Relaxed surfaces of TaSnNi6 (P4/mmm)

Miller indices refer to the conventional cell with roughly a = 3.7 Å, c = 7.3 Å. A slab's termination, or an adsorbate's site, needn't be the most stable one. Unless it was free, the lattice is the bulk crystal's, which may come from another functional.

A (001) slab (6 Ni, 1 Sn and 1 Ta atoms), relaxed in RPBE with the first 4 atoms held:
8
Lattice="3.7355 0 0 0 3.7355 0 0 0 20.4292" pbc="T T F"
Sn 0 0 6.011
Ni 1.868 1.868 6.42
Ni 1.868 0 8.144
Ni 0 1.868 8.144
Ta 0 0 9.963
Ni 1.868 1.868 9.958
Ni 1.868 0 11.675
Ni 0 1.868 11.675

A (001) slab with Cl added as an adsorbate (1 Cl, 12 Ni, 2 Sn and 2 Ta atoms), relaxed in RPBE with the first 8 atoms held:
17
Lattice="3.7355 3.7355 0 -3.7355 3.7355 0 0 0 20.4292" pbc="T T F"
Sn 0 0 6.011
Sn 0 3.735 6.011
Ni -1.868 1.868 6.42
Ni 1.868 1.868 6.42
Ni 0 1.868 8.144
Ni -1.868 3.735 8.144
Ni 1.868 3.735 8.144
Ni 0 5.603 8.144
Ta 0 0 9.95
Ni 1.868 1.868 9.855
Ta 0 3.735 9.95
Ni -1.868 1.868 10.053
Ni 0.011 1.868 11.709
Ni -1.868 3.747 11.709
Ni 1.868 3.724 11.709
Ni -0.011 5.603 11.709
Cl 1.867 1.867 13.213

A (001) slab with Cl added as an adsorbate (1 Cl, 12 Ni, 2 Sn and 2 Ta atoms), relaxed in RPBE with the first 8 atoms held:
17
Lattice="3.7355 3.7355 0 -3.7355 3.7355 0 0 0 20.4292" pbc="T T F"
Sn 0 0 6.011
Sn 0 3.735 6.011
Ni -1.868 1.868 6.42
Ni 1.868 1.868 6.42
Ni 0 1.868 8.144
Ni -1.868 3.735 8.144
Ni 1.868 3.735 8.144
Ni 0 5.603 8.144
Ta 0 0 9.905
Ni -1.868 1.868 9.961
Ni 1.868 1.868 9.961
Ta 0 3.735 10.041
Ni 0 1.817 11.702
Ni -1.918 3.735 11.702
Ni 1.918 3.735 11.702
Ni 0 5.654 11.702
Cl 0 0 13.449

A (001) slab with OH added as an adsorbate (1 H, 12 Ni, 1 O, 2 Sn and 2 Ta atoms), relaxed in RPBE with the first 8 atoms held:
18
Lattice="3.7355 3.7355 0 -3.7355 3.7355 0 0 0 20.4292" pbc="T T F"
Sn 0 0 6.011
Sn 0 3.735 6.011
Ni -1.868 1.868 6.42
Ni 1.868 1.868 6.42
Ni 0 1.868 8.144
Ni -1.868 3.735 8.144
Ni 1.868 3.735 8.144
Ni 0 5.603 8.144
Ni -1.868 1.868 9.83
Ta 0 0 9.959
Ta 0 3.735 9.959
Ni 1.868 1.869 10.079
Ni -0.027 1.866 11.712
Ni -1.868 3.71 11.71
Ni 1.868 3.762 11.714
Ni 0.027 5.602 11.712
O 1.868 5.591 12.862
H 1.868 5.583 13.836

A (001) slab with OH added as an adsorbate (1 H, 12 Ni, 1 O, 2 Sn and 2 Ta atoms), relaxed in RPBE with the first 8 atoms held:
18
Lattice="3.7355 3.7355 0 -3.7355 3.7355 0 0 0 20.4292" pbc="T T F"
Sn 0 0 6.011
Sn 0 3.735 6.011
Ni -1.868 1.868 6.42
Ni 1.868 1.868 6.42
Ni 0 1.868 8.144
Ni -1.868 3.735 8.144
Ni 1.868 3.735 8.144
Ni 0 5.603 8.144
Ni 1.865 1.865 9.906
Ta 3.73 3.73 9.95
Ni -1.836 1.899 9.996
Ta -0.015 3.721 9.983
Ni 1.846 3.74 11.65
Ni 0.005 5.581 11.65
Ni -0.019 1.804 11.76
Ni -1.931 3.717 11.76
O 1.273 1.273 13.17
H 0.832 0.832 13.918

A (001) slab with OH added as an adsorbate (1 H, 12 Ni, 1 O, 2 Sn and 2 Ta atoms), relaxed in RPBE with the first 8 atoms held:
18
Lattice="3.7355 3.7355 0 -3.7355 3.7355 0 0 0 20.4292" pbc="T T F"
Sn 0 0 6.011
Sn 0 3.735 6.011
Ni -1.868 1.868 6.42
Ni 1.868 1.868 6.42
Ni 0 1.868 8.144
Ni -1.868 3.735 8.144
Ni 1.868 3.735 8.144
Ni 0 5.603 8.144
Ni 1.867 5.603 9.909
Ni 1.826 1.868 10.001
Ta -3.721 3.743 9.962
Ta 0.014 3.728 9.962
Ni -0.034 5.603 11.633
Ni -1.812 3.705 11.699
Ni 1.924 3.766 11.699
Ni 0.024 1.868 11.762
O -1.046 1.868 13.294
H 1.713 5.603 13.366
